Relaxed surfaces of Sr3Hf2O7 (Ccce)

Miller indices refer to the conventional cell with roughly a = 5.7 Å, b = 21.3 Å, c = 5.7 Å. A slab's termination, or an adsorbate's site, needn't be the most stable one. Unless it was free, the lattice is the bulk crystal's, which may come from another functional.

A (010) slab (4 Hf, 14 O and 6 Sr atoms), relaxed in r2SCAN with the first 4 atoms held:
24
Lattice="5.7286 0 0 0 5.7285 0 0 0 23.7565" pbc="T T F"
O 0 1.432 11.878
Sr 2.864 1.432 11.878
Sr 0 4.296 11.878
O 2.864 4.296 11.878
O 0 1.432 7.723
O 2.864 4.296 7.723
Sr 2.864 1.432 7.881
Sr 0 4.296 7.881
O 3.963 0.333 9.801
Hf 0 1.432 9.766
O 1.766 2.531 9.801
O 4.63 3.198 9.801
Hf 2.864 4.296 9.766
O 1.099 5.395 9.801
O 1.766 0.333 13.955
Hf 0 1.432 13.99
O 3.963 2.531 13.955
O 1.099 3.198 13.955
Hf 2.864 4.296 13.99
O 4.63 5.395 13.955
Sr 2.864 1.432 15.875
Sr 0 4.296 15.875
O 0 1.432 16.034
O 2.864 4.296 16.034
